Relaxed structures: amorphous Al37Zr35La28 oxynitride with 49% N

A learned potential made each cell by melting and quenching, and DFT then relaxed it at 0 K.

A cell of the glass, with its volume free (Al16La12N28O30Zr15), relaxed in r2SCAN+rVV10:
101
Lattice="11.2611 0 0 0 11.2611 0 0 0 11.2611" pbc="T T T"
N 5.828 0.547 0
N 0.251 1.461 0.043
Zr 6.889 2.339 0.102
O 10.385 6.993 0.08
Al 10.417 2.9 0.437
N 0.202 4.468 0.385
N 7.738 8.837 0.549
Zr 1.028 10.926 0.803
Zr 4.842 4.585 0.885
N 3.805 2.719 0.993
La 3.214 7.63 1.019
Zr 4.095 0.603 1.136
O 8.724 5.391 1.477
O 4.708 9.703 1.514
O 10.582 10.121 1.553
N 5.786 6.347 1.694
Zr 11.003 5.988 1.76
N 7.054 2.681 2.155
O 9.918 2.868 2.174
O 1.284 7.2 2.309
Al 8.426 3.925 2.395
La 9.025 0.573 2.492
N 2.08 10.826 2.589
La 7.778 7.767 2.668
Al 3.516 2.927 2.784
O 1.849 2.457 3.232
O 9.931 7.276 3.231
Al 5.002 6.141 3.317
N 4.298 1.313 3.385
N 4.228 4.45 3.402
O 6.86 0.208 3.579
Al 6.132 1.819 3.563
O 3.815 7.41 3.593
N 0.107 4.972 3.66
Al 2.504 0.865 3.782
La 0.224 9.107 3.788
La 4.426 9.76 3.881
O 8.516 4.577 4.023
Zr 0.088 3.053 4.082
N 9.321 10.294 4.282
N 6.516 8.832 4.431
N 9.617 1.944 4.749
La 2.201 5.801 4.804
Al 7.509 10.328 4.787
O 5.844 5.825 4.892
Zr 9.915 6.007 4.872
Al 5.176 4.145 5.068
N 6.533 2.814 5.214
Al 8.395 3.339 5.289
O 2.101 0.887 5.461
O 0.307 7.129 5.486
O 2.653 9.544 5.477
N 8.453 7.135 5.82
Zr 6.474 7.442 5.938
Zr 9.705 0.25 5.974
N 0.97 3.551 5.987
O 3.852 4.254 6.228
N 7.556 0.009 6.403
O 0.126 10.312 6.353
Al 6.353 1.554 6.604
N 9.268 4.389 6.656
O 4.577 1.336 6.755
Zr 2.613 2.502 6.812
O 2.987 7.042 6.845
Al 3.438 8.746 6.843
Al 1.782 10.915 6.756
O 5.164 8.832 6.999
Al 10.84 3.411 7.175
O 9.883 1.822 7.487
La 0.673 8.006 7.598
Zr 8.624 6.283 7.723
N 1.548 1.142 8.051
N 6.708 6.943 8.141
N 2.62 9.762 8.086
Al 7.678 0.007 8.29
N 6.963 1.772 8.421
La 3.727 5.529 8.581
Al 5.864 8.497 8.601
O 3.36 3.215 8.691
N 10.056 7.316 8.685
Zr 8.654 3.075 8.86
O 9.304 10.945 8.855
La 4.51 0.924 9.008
N 10.967 3.467 9.039
O 1.425 6.021 8.982
O 6.562 10.077 9.063
Zr 11.039 1.032 9.164
O 8.761 5.035 9.454
Zr 10.93 5.495 9.838
Al 2.17 10.134 9.768
O 0.397 10.412 9.821
O 5.047 8.203 10.152
La 9.79 9.067 10.509
La 2.005 3.071 10.651
N 6.171 4.16 10.707
N 2.909 0.27 10.78
N 8.864 2.358 10.771
La 7.393 6.24 10.93
O 3.437 5.484 11.049
O 1.927 9.073 11.182
Zr 6.057 9.698 11.221

A cell of the glass, with its volume free (Al15La12N27O28Zr14), relaxed in r2SCAN+rVV10:
96
Lattice="11.032 0 0 0 11.032 0 0 0 11.032" pbc="T T T"
Zr 8.246 4.087 0.092
Zr 10.409 1.764 0.348
Zr 0.537 6.296 0.349
Zr 6.732 8.676 0.299
N 8.002 10.29 0.286
N 6.171 4.308 0.663
Al 4.587 3.257 0.832
O 8.329 2.169 0.855
O 2.388 0.627 1.021
O 5.312 1.635 1.15
La 3.252 8.402 1.153
Al 1.47 3.579 1.346
O 5.177 9.759 1.304
O 10.339 0.052 1.438
Al 8.931 6.671 1.398
N 10.499 7.756 1.415
N 7.329 7.453 1.802
N 10.942 2.893 2.033
N 1.244 5.309 2.026
N 3.138 3.175 2.083
Zr 6.01 5.825 2.102
N 4.119 6.52 2.16
Al 5.312 0.194 2.273
N 8.531 5.005 2.354
Zr 8.525 10.641 2.365
Al 2.716 1.354 2.558
O 1.856 8.718 3.007
La 7.328 2.774 3.066
Zr 10.486 4.783 3.112
Zr 3.183 5.071 3.231
N 6.811 0.42 3.273
O 3.94 0.351 3.394
Zr 10.914 8.243 3.512
Al 10.893 2.029 3.61
N 5.396 4.579 3.727
N 9.065 9.191 3.707
O 9.392 1.148 3.77
O 1.429 1.193 3.841
N 10.503 6.413 4.547
N 10.818 3.536 4.813
La 2.525 9.849 4.904
La 7.992 6.912 5.04
N 2.356 4.941 5.167
N 0.259 9.331 5.332
O 6.936 2.665 5.399
O 4.037 7.38 5.469
La 9.308 10.704 5.499
La 5.779 0.546 5.612
Zr 5.459 4.11 5.706
O 6.737 8.798 5.818
La 1.851 2.372 5.981
Zr 0.411 5.264 6.016
N 4.243 2.368 6.245
O 7.132 5.124 6.378
Al 3.143 6.138 6.355
Al 5.072 8.423 6.387
N 4.236 10.023 6.702
N 1.602 6.881 7.138
N 9.218 7.429 7.113
Zr 0.014 8.338 7.062
O 7.645 0.474 7.203
O 1.631 11.008 7.201
O 4.333 5.106 7.291
La 8.246 3.052 7.406
O 10.648 1.892 7.463
O 10.354 4.674 7.875
O 5.475 7.669 7.951
La 7.63 9.245 7.998
O 10.102 10.023 7.973
N 1.937 3.525 8.076
Al 3.101 10.482 8.118
Al 0.189 0.372 8.167
Zr 4.072 2.631 8.271
O 6.138 2.746 8.647
Al 0.121 3.188 8.73
Zr 9.306 6.291 8.911
Al 1.921 7.348 8.929
N 3.526 0.924 9.208
O 7.801 4.919 9.214
Al 4.65 8.583 9.221
N 2.864 8.925 9.207
La 5.557 5.538 9.264
O 0.097 7.591 9.352
O 5.877 9.829 9.521
O 9.554 2.869 9.734
Al 2.307 4.308 9.737
N 0.432 0.512 9.939
O 8.133 7.784 9.855
La 6.45 0.923 10.244
O 3.954 3.732 10.212
N 2.254 6.073 10.169
Al 2.11 1.162 10.416
N 1.2 3.065 10.619
O 5.1 7.512 10.582
La 10.248 9.523 10.675
N 9.703 5.587 10.963

A cell of the glass, with its volume free (Al16La12N28O30Zr15), relaxed in r2SCAN+rVV10:
101
Lattice="11.1811 0 0 0 11.1811 0 0 0 11.1811" pbc="T T T"
Al 4.354 2.452 0.19
N 6.776 10.835 0.248
La 1.304 0.425 0.273
O 8.271 1.87 0.301
N 2.791 7.702 0.279
Zr 3.733 5.782 0.544
N 10.019 10.356 0.581
Al 4.919 10.839 0.63
O 8.448 5.198 0.715
O 4.79 4.003 0.876
Al 8.471 0.079 0.993
N 11.144 7.105 1.202
O 4.52 1.215 1.451
Zr 9.592 8.402 1.5
N 10.274 3.556 1.616
O 7.687 7.967 1.781
O 4.863 9.584 1.899
Al 8.92 2.388 1.98
O 1.504 1.842 2.139
Zr 3.165 8.455 2.09
Al 9.171 4.859 2.401
O 4.359 6.725 2.381
N 1.763 4.793 2.459
Al 0.621 3.35 2.557
O 1.979 10.357 2.57
N 8.679 0.747 2.719
Al 0.711 6.295 2.718
La 6.133 1.073 3.198
N 8.005 3.509 3.159
N 1.823 7.649 3.494
N 9.85 9.109 3.535
N 10.261 5.785 3.599
La 6.205 8.15 3.665
Zr 2.081 0.963 3.859
Zr 0.677 9.349 3.922
Al 8.713 10.545 3.94
La 3.423 4.681 3.998
O 6.957 10.28 3.953
N 0.044 2.91 4.396
N 5.333 2.934 4.611
O 3.938 0.323 4.737
Zr 6.962 4.15 4.735
O 7.12 6.154 4.819
Al 11.12 4.719 4.89
O 0.896 11.164 5.032
O 2.666 2.465 5.205
Zr 9.527 2.061 5.326
La 9.461 7.302 5.404
N 4.414 8.611 5.443
O 9.055 0.103 5.516
N 1.434 5.561 5.567
Al 4.321 1.867 5.68
Zr 2.708 7.384 5.708
O 0.894 8.592 5.748
O 7.625 8.488 5.948
O 4.218 5.832 5.973
Al 4.47 10.318 6.067
N 7.929 3.216 6.32
O 10.117 4.995 6.432
O 5.682 0.508 6.568
Zr 1.279 2.459 6.888
La 6.171 7.032 7.028
N 10.435 2.182 7.113
O 4.165 2.407 7.393
Al 8.768 4.432 7.507
Zr 0.697 5.892 7.534
La 7.709 10.244 7.469
O 3.429 10.401 7.538
O 10.43 7.696 7.584
La 0.844 9.956 7.564
Zr 6.383 2.333 7.693
N 2.337 7.162 7.843
O 8.231 6.08 8.031
N 1.634 4.027 8.122
O 6.139 4.325 8.095
La 3.847 4.91 8.135
N 1.581 1.035 8.331
N 6.093 8.837 8.547
N 7.767 1.181 8.69
O 10.006 10.713 8.732
Zr 3.549 0.88 8.867
Zr 9.876 1.649 8.937
Al 9.483 6.994 8.919
O 8.861 3.69 9.162
La 3.79 8.61 9.269
N 10.817 5.811 9.536
N 5.487 2.151 9.916
Al 1.557 3.488 9.893
O 0.692 9.099 9.9
Al 10.139 9.598 10.1
N 5.036 6.233 10.186
N 9.026 8.169 10.239
Al 6.97 1.147 10.341
N 11.176 2.59 10.325
O 2.806 2.36 10.5
La 6.644 4.49 10.471
N 3.601 10.757 10.496
O 2.131 5.088 10.592
Zr 0.935 7.119 10.657
Zr 10.055 4.294 10.781
La 6.748 8.291 10.783

A cell of the glass, with its volume free (Al16La11N29O29Zr16), relaxed in r2SCAN+rVV10:
101
Lattice="11.186 0 0 0 11.186 0 0 0 11.186" pbc="T T T"
Al 10.788 1.569 0.244
Al 10.82 4.64 0.156
La 7.29 3.951 0.387
O 0.8 6.015 0.385
N 3.544 10.819 0.413
Zr 5.458 7.383 0.574
N 6.225 1.665 0.716
N 3.293 7.514 0.665
O 3.181 2.457 0.906
Zr 8.131 0.754 1.046
N 0.308 3.106 1.048
N 10.551 11.106 1.123
N 9.357 5.071 1.156
O 7.519 7.417 1.179
Zr 1.359 7.704 1.751
Zr 4.675 1.365 2.043
Al 4.048 9.568 1.961
O 2.797 4.714 2.132
Zr 8.918 6.639 2.509
N 10.498 8.084 2.467
Al 10.15 9.927 2.49
O 8.384 10.272 2.507
Zr 1.733 2.972 2.593
N 5.146 8.083 2.611
N 8.315 2.226 2.704
Zr 9.833 3.595 2.653
N 2.409 9.335 2.851
O 5.178 10.684 2.852
N 6.981 4.996 3.1
N 2.754 1.391 3.449
Al 6.878 3.147 3.49
Al 5.953 6.538 3.486
O 1.883 6.787 3.591
Zr 6.847 9.436 3.612
N 5.215 2.506 3.689
Al 3 5.428 3.686
N 0.035 2.725 3.948
Zr 1.755 10.898 4.02
N 9.773 5.26 4.141
N 7.507 7.453 4.149
O 10.869 10.474 4.076
O 4.431 6.133 4.39
O 2.459 3.984 4.547
Zr 3.502 8.243 4.481
Al 3.661 2.548 4.7
La 9.214 1.059 4.797
Al 7.981 5.077 4.801
O 7.771 3.231 5.07
La 11.03 7.829 5.205
O 5.359 8.687 5.248
N 7.463 10.643 5.19
Zr 0.171 4.19 5.502
N 2.919 10.151 5.476
La 5.15 11.084 6.006
N 2.391 7.59 6.162
Zr 6.927 7.581 6.269
N 4.064 2.197 6.41
N 7.115 5.567 6.385
O 0.1 6.015 6.471
O 9.019 7.999 6.49
La 6.232 3.176 6.807
O 10.081 3.579 6.815
Al 2.356 9.242 6.992
O 10.095 0.651 7.242
O 1.844 4.05 7.166
Zr 2.945 6.053 7.329
O 0.759 9.762 7.351
La 8.364 10.123 7.488
O 4.795 7.033 7.704
N 6.126 9.857 7.732
Al 3.316 2.928 7.928
La 9.336 5.893 7.88
O 7.158 1.353 7.955
O 4.397 4.431 8.103
Al 0.005 10.967 8.329
O 3.397 9.255 8.435
Al 5.173 8.579 8.529
N 7.322 7.333 8.643
La 9.182 2.362 8.691
Al 1.117 4.419 8.757
Zr 6.098 5.712 8.819
O 3.888 1.48 9.021
O 7.527 4.219 8.997
N 1.865 6.145 9.048
O 10.077 10.023 9.394
O 2.23 3.259 9.508
O 10.759 4.305 9.562
O 10.173 7.081 9.637
La 5.804 0.184 9.796
N 0.666 0.69 9.926
Al 0.648 7.112 10.101
N 5.288 8.8 10.356
Zr 2.612 1.321 10.528
La 8.44 8.41 10.471
Zr 3.079 9.072 10.508
O 7.711 10.607 10.726
N 5.5 5.519 10.807
Al 0.004 10.267 10.802
N 1.007 8.744 10.947
N 9.086 2.131 11.017
La 3.178 4.947 11.074

A cell of the glass, with its volume free (Al16La13N29O30Zr15), relaxed in r2SCAN+rVV10:
103
Lattice="11.3423 0 0 0 11.3423 0 0 0 11.3423" pbc="T T T"
O 10.973 1.013 0.297
N 7.348 5.333 0.274
N 0.601 7.775 0.318
O 9.736 3.496 0.506
Zr 6.779 7.754 0.52
N 4.24 4.463 0.635
O 1.513 4.483 0.717
N 8.878 8.053 0.702
Al 9.31 9.855 0.718
N 8.119 11.263 0.788
Al 2.976 0.843 0.914
N 2.011 10.492 1.147
Zr 8.745 1.83 1.379
La 10.975 5.503 1.559
O 4.479 0.653 1.784
N 3.054 7.424 1.824
N 5.844 9.235 1.836
Al 1.47 8.297 1.865
N 7.083 2.815 1.977
O 1.979 1.845 2.133
O 10.415 10.095 2.087
Al 7.013 10.6 2.141
Zr 0.259 0.309 2.15
Zr 2.928 4.079 2.273
Zr 7.33 4.89 2.396
N 6.233 6.685 2.436
Al 5.639 1.792 2.595
Al 4.41 6.754 2.828
La 3.881 9.894 2.902
O 10.018 1.502 2.966
O 1.048 4.622 3.209
O 6.643 0.521 3.326
N 9.062 5.493 3.426
O 7.806 9.532 3.438
N 4.281 2.716 3.506
N 0.723 8.308 3.522
Al 6.416 8.257 3.473
La 9.668 8.202 3.566
N 3.771 5.355 3.852
O 1.258 11.188 3.923
O 4.672 8.07 4.147
Zr 2.715 1.433 4.18
O 6.543 4.68 4.458
Al 4.879 4.034 4.612
La 10.641 3.354 4.696
La 1.67 6.393 4.658
Al 0.712 9.66 4.806
La 8.493 0.203 5.032
O 3.938 0.189 5.06
O 7.013 7.775 5.184
Zr 8.126 5.778 5.349
O 1.492 2.277 5.424
N 10.3 9.869 5.49
O 0.551 4.832 5.938
O 9.68 7.105 5.942
N 9.839 1.681 6.18
La 4.733 6.576 6.169
O 6.425 10.707 6.216
O 9.088 4.394 6.297
N 1.745 9.623 6.296
N 4.698 3.961 6.465
Al 6.816 9.042 6.458
Zr 4.813 0.539 6.93
Al 9.876 8.665 6.905
La 0.481 0.414 6.962
N 2.515 6.515 7.029
La 2.365 3.84 7.206
O 6.769 5.772 7.283
O 6.363 1.721 7.516
O 5.47 8.388 7.515
O 2.965 1.461 7.629
N 8.195 8.975 7.644
La 10.647 5.615 7.689
Zr 6.263 3.729 7.781
Zr 1.778 8.285 7.753
Al 9.596 2.407 7.887
O 11.166 3.286 8.335
N 11.096 8.071 8.321
O 8.313 3.48 8.724
Zr 7.168 7.397 8.728
N 4.548 10.979 8.777
N 9.601 0.875 8.914
La 7.54 11.089 9.09
Al 2.952 0.616 9.211
N 8.792 6.449 9.31
Zr 4.768 9.017 9.389
N 1.172 11.278 9.377
O 2.588 4.207 9.52
O 5.413 3.821 9.64
N 2.744 8.573 9.68
Al 10.774 0.196 10.034
N 6.728 9.086 10.091
N 5.362 6.841 10.234
Zr 10.211 7.65 10.337
Zr 8.765 4.653 10.356
La 0.662 3.012 10.52
Al 3.837 3.358 10.492
O 10.763 5.502 10.487
O 10.374 9.883 10.589
N 3.072 1.723 10.685
Zr 1.346 9.612 10.707
Al 5.649 5.148 10.946
La 2.753 6.375 10.885

A cell of the glass, with its volume free (Al16La12N28O30Zr15), relaxed in r2SCAN+rVV10:
101
Lattice="11.1736 0 0 0 11.1736 0 0 0 11.1736" pbc="T T T"
La 0.283 6.92 0.021
N 3.896 7.208 0.084
O 2.291 9.97 0.183
N 10.522 9.691 0.348
Al 5.876 10.869 0.309
O 7.089 2.789 0.522
N 1.363 1.477 0.622
O 4.308 2.799 0.622
O 6.894 5.71 0.58
N 9.507 4.035 0.695
O 7.699 8.312 0.723
Al 8.352 6.674 1.004
O 4.29 0.063 1.293
Al 8.602 2.564 1.389
Zr 8.725 10.286 1.411
N 9.547 1.017 1.61
O 3.663 4.941 1.641
Zr 0.365 0.096 1.68
Al 3.127 10.015 1.769
O 6.719 10.552 1.866
La 5.76 4.047 2.143
O 1.419 7.133 2.073
La 1.946 3.374 2.173
Zr 3.359 6.84 2.285
Al 9.593 4.599 2.528
N 9.116 6.416 2.631
N 3.922 8.751 2.855
N 8.271 3.325 3.139
N 1.776 10.442 3.057
O 0 4.504 3.42
O 6.043 6.354 3.367
O 9.342 10.047 3.363
O 0.528 1.589 3.455
O 3.166 2.053 3.787
La 5.955 9.62 3.801
Al 7.752 6.636 3.858
La 0.222 6.863 4.041
La 9.447 1.355 4.075
Al 1.97 0.78 4.229
Al 2.769 9.325 4.183
N 3.221 5.945 4.283
N 5.537 3.753 4.632
Al 5.041 5.594 4.684
N 6.469 0.445 4.845
Al 7.416 3.678 4.798
O 7.752 8.227 4.768
O 3.681 10.724 4.932
Al 9.156 9.441 5.011
Zr 4.82 1.57 5.075
O 8.021 5.359 5.085
O 10.293 8.226 5.533
N 2.178 8.441 5.702
La 0.847 3.703 5.764
N 9.163 11.02 6.012
N 1.632 0.979 6.087
O 10.052 2.69 6.304
Zr 2.879 6.479 6.25
Al 7.507 0.726 6.362
N 7.446 2.625 6.368
N 0.853 6.026 6.396
N 5.276 6.302 6.374
Zr 2.615 10.26 6.842
O 3.055 3.92 6.991
La 7.993 6.774 6.962
N 4.598 1.383 7.129
Zr 10.819 0.616 7.176
Zr 0.334 7.969 7.297
La 5.532 3.94 7.352
Al 8.774 3.197 7.512
N 0.643 10.016 7.514
Zr 2.659 2.041 7.806
Al 5.089 7.455 7.822
N 4.298 9.176 7.774
O 7.288 0.13 8.085
O 0.626 2.442 8.087
O 8.361 4.842 8.103
O 9.698 7.788 8.116
O 3.579 6.697 8.488
Zr 5.241 10.97 8.507
N 6.578 7.329 8.944
N 2.727 11.143 8.987
N 10.152 0.19 9.146
N 8.698 2.644 9.308
Al 8.428 0.849 9.423
N 1.195 8.176 9.382
La 8.633 8.984 9.641
O 2.873 2.699 9.676
O 5.882 4.04 9.7
Zr 0.692 10.224 9.723
Zr 3.302 8.626 9.765
N 5.345 0.959 10.164
Zr 8.06 4.506 10.242
La 11.153 2.802 10.284
La 3.421 4.943 10.313
N 5.281 9.49 10.355
O 9.193 6.472 10.621
Al 5.675 2.594 10.686
O 7.765 11.008 10.751
Zr 3.23 0.977 10.867
Zr 5.92 7.607 10.89
O 1.26 4.746 11.074
